Relaxed surfaces of InSc3O6 (Pcca)

Miller indices refer to the conventional cell with roughly a = 9.9 Å, b = 9.9 Å, c = 9.9 Å. A slab's termination, or an adsorbate's site, needn't be the most stable one. Unless it was free, the lattice is the bulk crystal's, which may come from another functional.

A (111) slab (16 In, 96 O and 48 Sc atoms), relaxed in r2SCAN:
160
Lattice="14.0314 0 0 7.0083 12.1559 0 0 0 25.6282" pbc="T T F"
O 1.687 0.914 7.478
O 12.332 0.984 7.569
O 6.926 10.187 7.556
O 14.203 3.974 7.741
O 10.336 9.923 7.84
O 12.2 7.248 7.911
O 17.462 10.358 7.912
O 3.313 4.141 8.034
O 15.703 6.996 7.958
O 14.268 10.096 7.978
O 8.873 0.775 8.088
O 8.911 7.288 8.068
In 13.86 5.959 8.265
In 12.294 9.337 8.28
Sc 6.995 12.132 8.26
Sc 12.591 2.804 8.43
Sc 16.02 9.022 8.381
In 10.209 11.97 8.446
In 1.771 2.789 8.491
Sc 19.281 9.536 8.495
Sc 10.77 0.146 8.605
Sc 17.441 6.059 8.633
Sc 10.51 6.189 8.586
Sc 8.466 9.246 8.561
Sc 14.151 12.091 8.629
O 6.692 2.096 8.916
Sc 8.767 2.66 8.882
Sc 4.982 3.259 8.876
O 8.857 4.732 8.915
O 5.492 5.342 8.927
Sc 7.336 6.266 8.887
O 12.002 4.764 9.041
O 12.181 11.5 9.149
O 17.876 8.058 9.171
O 3.643 1.734 9.323
O 10.761 2.256 9.346
O 6.665 8.184 9.33
O 13.997 1.852 9.498
O 8.512 11.215 9.505
O 19.438 11.223 9.559
O 14.151 6.247 10.374
O 12.446 8.987 10.374
O 15.626 9.11 10.387
O 17.308 5.85 10.642
O 10.398 6.385 10.607
O 14.364 12.073 10.648
O 1.968 3.37 10.802
O 8.891 8.813 10.759
O 17.193 12.147 10.809
O 8.568 2.8 10.896
O 5.189 3.333 10.894
O 7.3 6.024 10.902
In 12.284 5.319 11.139
Sc 6.713 1.872 11.202
Sc 9.022 4.86 11.186
Sc 5.278 5.407 11.206
Sc 17.301 7.969 11.181
Sc 12.536 11.011 11.176
Sc 3.476 2.048 11.384
Sc 10.532 1.964 11.383
Sc 7.016 8.142 11.382
Sc 14.052 8.114 11.395
In 14.31 2.152 11.543
In 8.724 10.856 11.544
Sc 15.544 5.194 11.601
In 10.753 8.269 11.57
Sc 15.817 10.853 11.607
Sc 19.004 11.305 11.558
O 1.936 0.772 11.877
O 12.423 1.202 11.867
O 10.813 4.003 11.933
O 6.668 10.143 11.873
O 5.105 0.762 11.975
O 5.104 7.359 11.983
O 17.593 9.787 12.131
O 10.827 10.397 12.138
O 13.726 4.189 12.165
O 12.456 7.129 12.435
O 15.71 7.219 12.412
O 13.98 9.991 12.41
O 7.06 2.165 13.218
O 5.33 4.937 13.216
O 8.584 5.027 13.193
O 10.213 1.759 13.49
O 3.447 2.369 13.497
O 7.314 7.967 13.463
O 15.936 4.797 13.645
O 10.227 8.153 13.696
O 15.935 11.394 13.653
O 14.372 2.013 13.755
O 8.617 10.954 13.762
O 19.104 11.384 13.751
Sc 5.222 1.303 14.021
Sc 5.496 6.962 14.028
Sc 2.036 0.851 14.07
In 12.315 1.3 14.085
In 10.287 3.887 14.059
In 6.73 10.004 14.085
Sc 6.988 4.042 14.233
Sc 14.024 4.014 14.246
Sc 17.564 10.108 14.244
Sc 10.508 10.192 14.245
Sc 3.739 4.186 14.448
Sc 15.762 6.749 14.422
Sc 12.018 7.296 14.443
Sc 14.326 10.283 14.426
Sc 8.504 1.145 14.452
In 8.756 6.837 14.49
O 13.74 6.132 14.727
O 15.851 8.823 14.734
O 12.472 9.356 14.733
O 3.846 0.009 14.82
O 19.072 8.786 14.826
O 12.149 3.343 14.869
O 6.676 0.083 14.98
O 10.642 5.771 15.021
O 3.732 6.306 14.986
O 5.413 3.046 15.241
O 8.594 3.169 15.254
O 6.889 5.909 15.254
O 1.601 0.933 16.069
O 12.528 0.941 16.123
O 7.043 10.304 16.13
O 14.374 3.972 16.298
O 10.279 9.9 16.282
O 17.397 10.422 16.305
O 8.859 0.656 16.479
O 3.164 4.098 16.457
O 9.037 7.392 16.587
Sc 13.704 5.89 16.741
O 15.548 6.814 16.701
O 12.183 7.424 16.714
Sc 12.273 9.496 16.746
O 14.347 10.06 16.712
Sc 16.058 8.897 16.752
Sc 6.889 0.065 16.999
Sc 10.53 5.967 17.043
Sc 3.599 6.097 16.996
Sc 10.27 12.01 17.024
Sc 1.758 2.62 17.133
Sc 12.573 2.91 17.068
In 19.269 9.367 17.137
In 10.831 0.186 17.182
Sc 5.02 3.134 17.247
Sc 8.449 9.352 17.198
In 8.746 2.819 17.348
Sc 0.014 0.024 17.368
In 7.18 6.197 17.363
O 12.166 11.38 17.54
O 12.129 4.868 17.56
O 17.727 8.015 17.594
O 3.578 1.797 17.717
O 6.772 2.06 17.651
O 8.839 4.908 17.718
O 5.336 5.16 17.67
O 10.704 2.233 17.788
O 6.837 8.181 17.887
O 14.114 1.969 18.072
O 8.707 11.172 18.059
O 19.353 11.242 18.15

A (111) slab (16 In, 96 O and 48 Sc atoms), relaxed in r2SCAN:
160
Lattice="14.0314 0 0 7.0083 12.1559 0 0 0 25.4917" pbc="T T F"
O 12.47 1.081 7.438
O 1.736 0.952 7.524
O 7.05 10.238 7.493
O 10.369 9.962 7.827
O 17.425 10.34 7.783
O 8.857 0.775 7.908
O 14.299 4.019 7.866
O 15.615 6.946 7.919
O 12.247 7.296 7.932
O 14.202 10.07 7.892
O 3.253 4.071 8.002
O 8.977 7.331 7.982
Sc 0.029 0.027 8.219
Sc 15.957 8.988 8.237
Sc 13.82 5.941 8.306
Sc 12.252 9.362 8.283
Sc 12.679 2.843 8.416
In 19.298 9.497 8.372
Sc 10.167 11.963 8.413
In 10.805 0.175 8.469
Sc 1.775 2.741 8.547
Sc 17.371 6.019 8.503
Sc 8.543 9.29 8.537
Sc 14.103 12.044 8.499
Sc 10.594 6.225 8.551
O 6.636 2.084 8.726
In 8.771 2.686 8.701
In 7.355 6.255 8.716
Sc 4.923 3.209 8.783
O 8.952 4.743 8.755
O 5.502 5.303 8.767
O 17.883 7.996 8.945
O 12.163 11.465 9.046
O 12.071 4.825 9.076
O 3.6 1.683 9.285
O 10.843 2.304 9.286
O 6.695 8.237 9.307
O 14.045 1.85 9.5
O 8.653 11.253 9.499
O 19.493 11.305 9.506
O 15.595 9.08 10.227
O 14.088 6.222 10.304
O 12.343 8.985 10.285
O 17.253 5.818 10.526
O 14.346 12.044 10.492
O 10.439 6.41 10.566
O 8.934 8.84 10.741
O 10.229 0.068 10.766
O 1.926 3.311 10.754
O 5.114 3.315 10.815
O 8.588 2.876 10.86
O 7.365 6.026 10.872
In 6.747 1.892 11.125
Sc 12.272 5.339 11.099
In 5.3 5.388 11.12
In 17.317 7.976 11.081
Sc 12.482 10.997 11.069
Sc 9.061 4.903 11.168
Sc 3.431 2.01 11.324
Sc 10.573 2.007 11.329
Sc 14.007 8.091 11.301
Sc 7.069 8.164 11.331
Sc 14.316 2.153 11.509
Sc 15.494 5.162 11.503
Sc 10.745 8.285 11.515
Sc 8.741 10.839 11.503
In 15.816 10.881 11.498
Sc 19.077 11.357 11.491
O 1.843 0.758 11.817
O 12.452 1.252 11.824
O 6.758 10.169 11.809
O 5.081 0.722 11.871
O 10.847 4.065 11.943
O 5.143 7.385 11.946
O 13.699 4.148 12.034
O 10.769 10.357 12.044
O 17.659 9.825 12.051
O 12.423 7.119 12.307
O 15.636 7.222 12.294
O 13.941 9.989 12.273
O 7.113 2.176 13.218
O 5.419 4.943 13.198
O 8.632 5.046 13.185
O 10.285 1.808 13.448
O 3.396 2.339 13.44
O 15.911 4.779 13.546
O 7.356 8.017 13.458
O 10.208 8.1 13.548
O 15.973 11.443 13.62
O 14.296 1.996 13.682
O 8.602 10.913 13.667
O 19.212 11.407 13.674
Sc 1.978 0.808 14
In 5.238 1.284 13.994
Sc 12.314 1.325 13.988
Sc 10.309 3.88 13.977
Sc 5.56 7.002 13.989
Sc 6.739 10.012 13.983
Sc 13.985 4.001 14.161
Sc 7.047 4.074 14.191
Sc 10.481 10.157 14.162
Sc 17.624 10.155 14.168
Sc 11.994 7.261 14.324
Sc 8.572 1.168 14.423
In 3.737 4.189 14.411
Sc 8.782 6.825 14.393
In 15.754 6.777 14.372
In 14.307 10.273 14.367
O 13.69 6.139 14.62
O 12.467 9.289 14.632
O 15.941 8.85 14.676
O 19.128 8.854 14.738
O 10.826 12.097 14.726
O 12.12 3.325 14.75
O 10.615 5.755 14.926
O 6.709 0.12 14.999
O 3.801 6.347 14.966
O 8.712 3.18 15.207
O 6.967 5.943 15.188
O 5.46 3.084 15.264
O 1.561 0.86 15.985
O 12.401 0.912 15.993
O 7.01 10.314 15.991
O 14.36 3.928 16.185
O 10.212 9.86 16.206
O 17.454 10.481 16.207
O 8.892 0.7 16.446
O 8.983 7.339 16.416
O 3.172 4.168 16.547
O 15.553 6.862 16.725
O 12.103 7.421 16.737
Sc 16.131 8.955 16.709
In 13.699 5.91 16.775
In 12.283 9.479 16.79
O 14.419 10.081 16.766
Sc 10.46 5.939 16.941
Sc 19.28 9.424 16.945
Sc 6.952 0.121 16.993
Sc 12.512 2.875 16.955
Sc 3.683 6.145 16.989
In 10.25 11.989 17.023
Sc 10.888 0.202 17.079
In 1.756 2.668 17.119
Sc 8.376 9.322 17.075
Sc 8.803 2.803 17.208
Sc 7.234 6.224 17.186
Sc 5.097 3.176 17.254
Sc 21.026 12.138 17.273
O 12.078 4.834 17.51
O 17.801 8.094 17.489
O 6.853 2.095 17.6
O 8.808 4.869 17.56
O 5.439 5.219 17.573
O 6.756 8.146 17.625
O 12.197 11.39 17.584
O 3.629 1.825 17.709
O 10.686 2.202 17.665
O 14.004 1.927 17.999
O 19.318 11.213 17.968
O 8.585 11.083 18.054

A (101) slab (16 In, 96 O and 48 Sc atoms), relaxed in r2SCAN:
160
Lattice="9.9165 0 0 0 14.0389 0 0 0 29.5751" pbc="T T F"
O 3.882 1.927 7.606
O 3.702 5.261 7.593
O 1.547 8.698 7.718
Sc 2.328 6.68 7.816
O 3.229 12.395 7.807
Sc 2.519 3.497 7.852
O 1.285 1.88 7.961
O 1.095 5.182 7.971
Sc 2.542 10.524 8.033
Sc 2.652 0.35 8.111
In 0.027 8.945 9.293
O 4.046 10.21 9.282
O 8.377 13.989 9.313
Sc 4.846 2.169 9.362
O 8.826 3.311 9.391
In 9.561 5.22 9.47
Sc 4.608 5.305 9.483
O 3.289 7.148 9.48
O 1.328 10.865 9.522
In 9.862 1.524 9.553
O 5.965 3.817 9.565
O 8.866 7.212 9.586
Sc 4.476 12.307 9.628
O 1.248 13.72 9.627
O 3.898 0.253 9.728
O 3.318 3.498 9.698
O 8.543 10.467 9.68
In 9.596 12.313 9.683
O 5.948 6.777 9.769
Sc 4.905 8.449 9.993
O 6.109 12.338 10.81
Sc 7.396 3.285 10.91
O 6.002 1.563 11
O 1.196 5.364 10.957
Sc 7.421 7.028 11.131
O 1.139 8.602 11.064
Sc 7.415 0.024 11.161
O 1.595 1.926 11.203
O 6.494 8.962 11.211
Sc 2.49 10.236 11.182
Sc 2.455 0.049 11.315
O 8.265 5.131 11.328
O 3.443 12.101 11.327
Sc 2.466 6.967 11.39
O 8.677 1.638 11.525
Sc 7.429 10.773 11.475
Sc 2.47 3.769 11.567
O 3.852 5.423 11.555
O 8.729 12.475 11.637
O 3.799 8.684 11.672
In 9.858 5.496 12.766
Sc 4.985 12.547 12.799
O 3.796 0.301 12.933
O 6.47 3.554 12.857
O 6.003 6.797 12.876
O 8.669 7.346 12.923
O 1.594 10.608 12.91
O 1.135 13.746 12.858
In 0.298 1.747 12.962
Sc 5.322 1.742 12.993
O 3.791 3.174 13.118
In 0.308 8.763 13.096
Sc 5.36 8.782 13.099
O 8.693 10.213 13.132
O 1.109 3.784 13.226
Sc 4.968 5.005 13.241
O 6.046 10.802 13.164
O 6.472 13.948 13.156
O 1.551 6.942 13.268
In 9.895 12.054 13.339
O 8.675 1.823 14.432
O 8.743 5.062 14.495
Sc 7.383 6.767 14.491
O 3.817 8.888 14.493
O 3.927 12.145 14.548
Sc 2.534 13.799 14.555
Sc 7.375 3.498 14.721
O 3.428 5.404 14.704
O 1.594 1.581 14.795
Sc 2.511 3.491 14.772
Sc 7.406 10.548 14.803
O 8.322 12.458 14.78
O 6.488 8.635 14.871
Sc 2.542 10.541 14.854
Sc 7.383 0.24 15.02
O 5.989 1.894 15.027
O 6.099 5.151 15.082
Sc 2.533 7.272 15.084
O 1.173 8.976 15.08
O 1.242 12.216 15.143
In 0.022 1.985 16.236
O 8.366 7.097 16.307
Sc 4.948 9.034 16.334
O 8.808 10.255 16.349
O 3.444 0.091 16.419
O 3.871 3.237 16.411
O 1.224 3.826 16.443
Sc 4.556 5.256 16.476
In 9.608 5.276 16.479
O 6.125 10.865 16.457
Sc 4.594 12.297 16.582
In 9.619 12.292 16.613
O 6.121 13.738 16.642
O 8.781 0.293 16.717
O 8.322 3.431 16.665
O 1.248 6.693 16.652
O 3.914 7.242 16.699
O 3.447 10.485 16.718
Sc 4.931 1.492 16.776
In 0.059 8.543 16.81
O 1.187 1.564 17.938
O 6.118 5.355 17.903
O 6.064 8.616 18.02
Sc 7.446 10.269 18.008
O 1.24 12.401 18.05
Sc 2.487 3.265 18.1
O 6.474 1.938 18.249
Sc 7.45 7.071 18.185
O 1.651 8.907 18.247
Sc 7.462 13.99 18.26
Sc 7.427 3.803 18.393
O 3.423 5.077 18.364
Sc 2.495 7.011 18.444
O 8.321 12.113 18.372
Sc 2.502 14.014 18.415
O 8.778 5.437 18.511
O 8.72 8.674 18.618
O 3.914 12.476 18.575
Sc 2.521 10.754 18.665
O 3.807 1.701 18.766
Sc 5.011 5.589 19.582
O 3.969 7.262 19.807
O 6.019 13.786 19.848
O 8.669 0.319 19.948
In 0.321 1.726 19.892
Sc 5.441 1.732 19.947
O 1.373 3.572 19.895
O 6.598 10.541 19.877
O 1.05 6.827 19.99
O 3.952 10.222 20.01
In 0.054 12.515 20.022
O 8.588 3.174 20.053
O 6.627 6.891 20.095
Sc 5.308 8.734 20.093
In 0.356 8.818 20.105
O 1.09 10.728 20.184
Sc 5.071 11.87 20.213
O 1.54 0.05 20.262
O 5.871 3.829 20.293
In 9.89 5.094 20.282
Sc 7.375 3.515 21.542
Sc 7.265 13.689 21.464
O 8.822 8.857 21.604
O 8.632 12.159 21.614
Sc 7.398 10.541 21.723
O 6.688 1.644 21.769
Sc 7.589 7.359 21.76
O 8.37 5.341 21.857
O 6.214 8.777 21.982
O 6.035 12.112 21.969

A (110) slab (16 In, 96 O and 48 Sc atoms), relaxed in r2SCAN:
160
Lattice="9.9271 0 0 0 14.0314 0 0 0 29.5258" pbc="T T F"
O 1.039 12.542 7.538
O 1.25 1.752 7.574
O 3.403 5.185 7.728
O 1.705 8.922 7.712
Sc 2.624 3.172 7.792
Sc 2.436 0.027 7.852
O 3.864 1.697 8.032
Sc 2.383 6.958 7.961
O 3.746 12.457 8.008
In 2.356 10.905 8.055
O 0.735 6.654 9.017
Sc 4.89 5.425 9.297
O 6.411 10.567 9.347
Sc 0.081 12.708 9.321
O 3.595 7.332 9.418
O 5.903 13.863 9.445
O 8.87 0.329 9.545
Sc 5.256 1.717 9.519
Sc 0.324 1.798 9.459
O 1.658 3.631 9.451
In 0.425 8.805 9.488
O 5.902 3.72 9.57
O 6.222 6.941 9.632
Sc 4.989 12.077 9.637
O 8.899 3.271 9.694
In 5.257 8.815 9.672
O 3.714 10.197 9.674
O 1.616 14.023 9.686
O 1.026 10.851 9.762
Sc 0.029 4.933 9.908
O 8.721 8.887 10.746
O 3.794 1.854 10.945
Sc 7.42 13.817 10.877
O 3.881 5.108 11.022
O 8.817 12.108 10.963
Sc 7.394 3.514 11.054
O 8.367 5.439 11.136
Sc 7.42 10.588 11.145
In 2.513 6.781 11.202
O 3.405 12.432 11.197
O 6.523 1.637 11.295
Sc 2.497 3.445 11.35
O 1.494 8.585 11.347
Sc 2.498 10.582 11.311
In 7.399 7.268 11.438
Sc 2.51 0.248 11.54
O 1.123 1.923 11.523
O 6.131 12.182 11.535
O 1.174 5.166 11.591
O 6.069 8.981 11.652
Sc 5.018 1.986 12.713
O 8.383 0.042 12.802
O 8.865 3.238 12.793
O 6.166 3.825 12.808
Sc 9.905 9.052 12.8
O 3.866 10.265 12.858
O 1.164 10.837 12.937
Sc 4.631 12.261 12.939
Sc 9.541 12.264 12.949
O 3.477 7.148 12.983
O 3.897 0.242 13.15
In 4.675 5.266 13.097
In 9.539 5.287 13.058
O 8.395 10.442 13.127
O 1.166 13.683 13.052
Sc 9.899 1.471 13.182
O 3.474 3.41 13.2
O 6.163 6.735 13.206
O 8.828 7.351 13.174
Sc 4.989 8.576 13.368
O 6.06 1.553 14.416
O 6.149 12.309 14.384
In 7.466 3.27 14.471
O 1.18 5.452 14.477
O 1.07 8.633 14.54
Sc 2.464 10.288 14.538
O 1.53 1.871 14.616
Sc 2.479 13.988 14.711
Sc 7.454 13.984 14.656
Sc 7.448 7.066 14.815
O 6.506 8.943 14.756
O 3.421 12.111 14.769
O 8.397 5.152 14.91
Sc 2.473 7.07 14.87
O 8.747 1.571 15.049
Sc 7.463 10.767 14.988
O 8.857 12.421 14.986
In 2.461 3.753 15.055
O 3.867 5.47 15.11
O 3.778 8.746 15.141
Sc 4.939 12.478 16.158
O 3.764 0.288 16.32
O 6.453 3.613 16.326
Sc 0.028 5.552 16.344
In 5.252 1.757 16.429
O 6.03 6.781 16.376
O 1.532 10.613 16.399
O 1.099 13.703 16.352
In 0.388 1.736 16.468
O 8.761 7.371 16.474
O 6.45 13.907 16.543
Sc 0.386 8.79 16.577
Sc 5.296 8.793 16.587
O 8.763 10.218 16.588
O 3.761 3.198 16.718
O 1.062 3.785 16.732
O 1.544 6.981 16.723
O 6.061 10.79 16.668
Sc 0.022 12.003 16.726
Sc 4.909 5.037 16.813
O 8.753 1.857 17.935
O 3.858 12.074 17.873
O 8.804 5.1 18.003
Sc 7.417 6.776 17.986
O 3.796 8.873 17.99
In 2.528 13.787 18.088
Sc 7.43 3.578 18.176
O 3.404 5.386 18.231
Sc 7.429 10.473 18.215
O 8.433 12.47 18.179
In 7.414 0.242 18.324
O 6.522 8.622 18.329
O 1.56 1.584 18.39
Sc 2.507 10.466 18.381
O 6.047 1.916 18.504
Sc 2.533 3.509 18.472
O 6.133 5.169 18.58
Sc 2.507 7.237 18.649
O 1.11 8.946 18.562
O 1.206 12.168 18.78
Sc 9.898 2.09 19.618
O 1.028 3.752 19.832
O 8.311 7.032 19.839
O 8.901 10.204 19.764
O 3.705 0.083 19.894
Sc 4.938 8.978 19.888
O 6.213 10.858 19.852
In 4.67 12.239 19.853
O 4.026 3.303 19.955
Sc 4.671 5.306 20.007
O 1.057 6.695 19.981
In 9.502 12.25 20.038
O 8.269 3.392 20.075
Sc 9.603 5.225 20.066
O 4.024 7.192 20.081
O 6.332 13.722 20.108
Sc 5.037 1.598 20.229
Sc 9.846 8.347 20.204
O 3.516 10.487 20.179
O 9.192 0.369 20.509
O 6.063 5.326 21.494
O 6.181 8.597 21.518
In 7.571 10.149 21.47
Sc 7.544 0.065 21.565
Sc 7.303 3.851 21.733
Sc 7.491 6.996 21.674
O 6.524 1.838 21.797
O 8.222 12.133 21.814
O 8.678 5.271 21.951
O 8.888 8.512 21.988

A (011) slab (16 In, 96 O and 48 Sc atoms), relaxed in r2SCAN:
160
Lattice="9.9269 0 0 0 14.0315 0 0 0 29.5365" pbc="T T F"
O 3.843 1.911 7.591
O 3.674 5.203 7.581
O 1.507 8.667 7.678
In 2.212 6.69 7.78
O 3.203 12.389 7.789
Sc 2.474 3.464 7.859
O 0.974 5.061 7.968
Sc 2.579 10.504 7.986
Sc 2.611 0.348 8.131
O 1.238 1.853 8.054
O 4.184 10.22 9.116
Sc 4.858 2.167 9.324
In 9.92 8.936 9.305
O 8.512 13.999 9.343
O 1.323 10.84 9.433
O 8.958 3.3 9.458
O 5.996 3.812 9.524
Sc 9.62 5.185 9.525
Sc 4.607 5.281 9.455
O 3.276 7.159 9.493
O 8.6 10.528 9.545
Sc 9.904 1.52 9.635
O 8.937 7.146 9.586
Sc 4.505 12.319 9.57
O 3.901 0.264 9.716
O 3.331 3.474 9.699
O 6.02 6.7 9.71
Sc 9.611 12.362 9.675
O 1.245 13.686 9.663
In 4.965 8.448 9.891
O 6.156 12.364 10.699
O 6.054 1.571 10.938
Sc 7.454 3.285 10.869
O 1.171 5.372 10.948
Sc 7.465 0.057 11.129
Sc 7.487 6.98 11.119
O 1.051 8.587 11.123
O 1.548 1.921 11.195
O 6.573 8.908 11.216
In 2.451 10.247 11.182
Sc 2.439 0.065 11.288
O 8.371 5.116 11.337
O 3.435 12.098 11.265
Sc 2.461 6.966 11.384
In 7.504 10.745 11.404
O 8.744 1.628 11.53
Sc 2.449 3.775 11.549
O 3.84 5.429 11.537
O 8.852 12.461 11.545
O 3.8 8.693 11.688
Sc 9.88 5.521 12.745
O 6.482 3.579 12.793
O 6.041 6.783 12.845
In 5.004 12.517 12.792
O 1.074 13.799 12.841
O 3.821 0.332 12.879
Sc 0.322 1.777 12.927
Sc 5.34 1.782 12.93
O 8.737 7.333 12.896
O 1.547 10.571 12.996
O 3.786 3.185 13.085
Sc 0.318 8.727 13.113
Sc 5.357 8.75 13.089
O 6.545 13.981 13.065
O 1.062 3.778 13.162
Sc 4.98 5.015 13.213
O 1.494 6.917 13.249
O 8.756 10.154 13.165
O 6.073 10.755 13.162
In 9.91 12.038 13.34
O 8.749 1.87 14.354
O 8.82 5.114 14.465
Sc 7.433 6.769 14.46
O 3.798 8.869 14.492
O 3.907 12.094 14.586
In 2.499 13.795 14.562
Sc 2.483 3.524 14.731
Sc 7.428 3.534 14.663
O 3.439 5.425 14.671
O 1.581 1.642 14.752
Sc 7.444 10.507 14.806
O 8.346 12.389 14.785
O 6.488 8.606 14.866
Sc 2.499 10.498 14.874
In 7.428 0.237 14.974
O 6.019 1.937 14.95
O 6.129 5.162 15.044
Sc 2.494 7.263 15.076
O 1.107 8.917 15.071
O 1.178 12.162 15.183
In 0.017 1.994 16.197
O 8.433 7.114 16.288
Sc 4.947 9.016 16.324
O 3.854 3.277 16.375
O 1.171 3.877 16.371
Sc 4.57 5.281 16.447
Sc 9.608 5.305 16.423
O 8.865 10.254 16.374
O 3.382 0.05 16.472
O 8.38 3.461 16.541
O 6.141 10.846 16.451
O 1.19 6.698 16.64
Sc 4.587 12.249 16.606
Sc 9.605 12.254 16.609
O 8.853 0.232 16.695
In 4.923 1.514 16.745
O 3.886 7.249 16.691
O 3.445 10.452 16.743
O 6.106 13.7 16.658
Sc 0.047 8.51 16.792
O 6.127 5.339 17.848
O 1.075 1.57 17.991
O 6.087 8.603 18
Sc 7.478 10.256 17.987
O 1.183 12.404 18.007
In 2.423 3.286 18.133
Sc 7.466 7.065 18.152
O 1.556 8.916 18.199
Sc 7.488 13.966 18.248
O 6.492 1.934 18.271
O 3.353 5.124 18.321
O 8.379 12.111 18.341
In 7.475 3.785 18.355
O 8.876 5.445 18.413
Sc 2.44 7.051 18.417
Sc 2.462 13.975 18.408
O 8.756 8.66 18.588
O 3.873 12.461 18.598
Sc 2.473 10.747 18.667
O 3.771 1.668 18.837
In 4.962 5.583 19.646
O 3.907 7.332 19.827
O 6.595 10.557 19.838
O 6.026 13.768 19.821
O 8.682 0.346 19.874
Sc 0.316 1.669 19.862
Sc 0.023 12.512 19.902
Sc 5.422 1.713 19.967
O 1.327 3.504 19.991
O 0.99 6.886 19.951
O 6.651 6.873 20.044
Sc 0.307 8.847 20.012
O 3.931 10.219 20.012
O 8.604 3.191 20.103
Sc 5.32 8.751 20.081
O 0.969 10.731 20.078
O 1.415 0.032 20.194
In 0.007 5.095 20.232
Sc 5.069 11.865 20.212
O 5.743 3.811 20.421
Sc 7.316 13.684 21.406
O 8.689 12.179 21.482
Sc 7.348 3.528 21.551
O 8.953 8.97 21.569
O 6.724 1.643 21.747
Sc 7.453 10.568 21.677
In 7.714 7.342 21.756
O 8.42 5.365 21.859
O 6.084 12.121 21.946
O 6.253 8.828 21.956
